Relaxed surfaces of CsLi2O3H3 (P21/m)

Miller indices refer to the conventional cell with roughly a = 6.4 Å, b = 5.4 Å, c = 6.4 Å, beta = 102.3°. A slab's termination, or an adsorbate's site, needn't be the most stable one. Unless it was free, the lattice is the bulk crystal's, which may come from another functional.

A (001) slab (4 Cs, 12 H, 8 Li and 12 O atoms), relaxed in r2SCAN:
36
Lattice="5.2906 0 0 0 6.3208 0 0 0 28.9654" pbc="T T F"
H 3.968 2.74 8.136
O 3.968 2.779 9.091
H 1.323 1.052 9.151
Cs 3.968 5.765 9.766
O 1.323 1.046 10.114
Li 0.027 2.525 10.366
Li 2.618 2.525 10.366
H 1.323 4.747 10.671
O 1.323 3.88 11.085
O 3.968 2.407 11.937
H 3.968 1.48 12.191
Li 2.659 3.786 12.602
Li 5.277 3.786 12.602
O 3.968 5.205 12.724
Cs 1.323 0.491 13.081
H 3.968 5.782 13.502
O 1.323 3.6 13.983
H 3.968 1.586 14.26
H 1.323 2.967 14.705
O 3.968 0.953 14.982
H 1.323 5.091 15.464
Cs 3.968 4.061 15.884
O 1.323 5.668 16.241
Li 0.014 0.766 16.364
Li 2.632 0.766 16.364
H 1.323 3.072 16.774
O 1.323 2.145 17.028
O 3.968 0.672 17.881
H 3.968 6.126 18.294
Li 2.672 2.027 18.6
Li 5.264 2.027 18.6
O 3.968 3.506 18.852
Cs 1.323 5.108 19.199
H 3.968 3.5 19.815
O 1.323 1.773 19.874
H 1.323 1.812 20.83

A (100) slab (4 Cs, 12 H, 8 Li and 12 O atoms), relaxed in r2SCAN:
36
Lattice="5.2906 0 0 0 6.3536 0 0 0 28.6025" pbc="T T F"
H 1.323 6.195 8.099
O 1.323 6.039 9.043
Cs 1.323 2.955 9.209
H 3.968 4.461 9.847
O 3.968 1.468 10.193
Li 2.663 0.029 10.334
Li 5.273 0.029 10.334
H 3.968 2.335 10.605
O 3.968 4.866 10.715
O 1.323 6.118 11.87
H 1.323 2.284 12.034
Li 2.658 4.575 12.17
Li 5.278 4.575 12.17
O 1.323 3.205 12.301
H 1.323 0.277 12.682
Cs 3.968 1.452 13.354
O 3.968 4.782 13.589
H 1.323 2.178 14.263
H 3.968 4.175 14.34
O 1.323 1.572 15.013
Cs 1.323 4.902 15.248
H 3.968 6.076 15.92
O 3.968 3.148 16.301
Li 0.013 1.778 16.433
Li 2.633 1.778 16.433
H 3.968 4.07 16.569
O 3.968 0.236 16.733
O 1.323 1.488 17.888
H 1.323 4.019 17.997
Li 0.018 6.325 18.269
Li 2.627 6.325 18.269
O 1.323 4.886 18.41
H 1.323 1.892 18.756
Cs 3.968 3.399 19.394
O 3.968 0.314 19.559
H 3.968 0.159 20.503

A (10-2) slab (8 Cs, 24 H, 16 Li and 24 O atoms), relaxed in r2SCAN:
72
Lattice="5.2906 0 0 0 12.4684 0 0 0 31.4798" pbc="T T F"
H 1.323 2.572 8.488
O 1.323 2.568 9.443
H 3.968 4.988 9.697
H 3.968 1.37 10.225
Li 2.65 3.192 10.599
Li 5.286 3.192 10.599
O 3.968 4.708 10.614
Cs 3.968 7.994 10.823
O 3.968 1.755 11.11
H 1.323 9.669 11.105
Cs 1.323 0.274 11.38
O 1.323 6.675 11.473
H 1.323 7.589 11.783
Li 0.041 5.332 11.926
Li 2.605 5.332 11.926
O 1.323 3.808 12.074
O 1.323 9.658 12.062
H 3.968 12.299 12.624
H 1.323 3.086 12.709
O 3.968 5.881 13.224
O 3.968 11.654 13.34
Li 2.673 10.113 13.378
Li 5.263 10.113 13.378
H 3.968 7.856 13.652
Cs 3.968 2.735 13.889
O 3.968 8.797 13.878
H 3.968 5.624 14.149
O 1.323 1.151 14.253
H 1.323 4.217 14.464
Cs 1.323 7.176 14.625
H 1.323 1.995 14.724
O 1.323 10.749 14.768
Li 0.009 12.282 14.756
Li 2.636 12.282 14.756
O 1.323 4.072 15.413
H 1.323 10.151 15.519
H 3.968 6.65 15.961
O 3.968 0.261 16.066
Li 2.655 4.52 16.724
Li 5.281 4.52 16.724
O 3.968 6.053 16.712
H 3.968 2.339 16.756
Cs 3.968 9.626 16.855
H 3.968 0.116 17.016
O 3.968 3.182 17.226
H 1.323 11.178 17.331
Cs 1.323 1.598 17.591
O 1.323 8.005 17.601
H 1.323 8.946 17.828
O 1.323 5.147 18.139
Li 0.028 6.688 18.102
Li 2.618 6.688 18.102
O 1.323 10.921 18.255
H 3.968 1.248 18.771
H 1.323 4.502 18.856
O 3.968 0.525 19.406
O 3.968 7.143 19.418
Li 2.686 11.47 19.554
Li 5.25 11.47 19.554
H 3.968 9.213 19.696
O 3.968 10.127 20.006
Cs 3.968 4.059 20.1
O 1.323 2.579 20.37
H 3.968 7.133 20.375
Cs 1.323 8.807 20.657
Li 0.004 1.141 20.881
Li 2.641 1.141 20.881
O 1.323 12.094 20.865
H 1.323 2.963 21.254
H 1.323 11.814 21.783
O 3.968 1.766 22.037
H 3.968 1.761 22.992
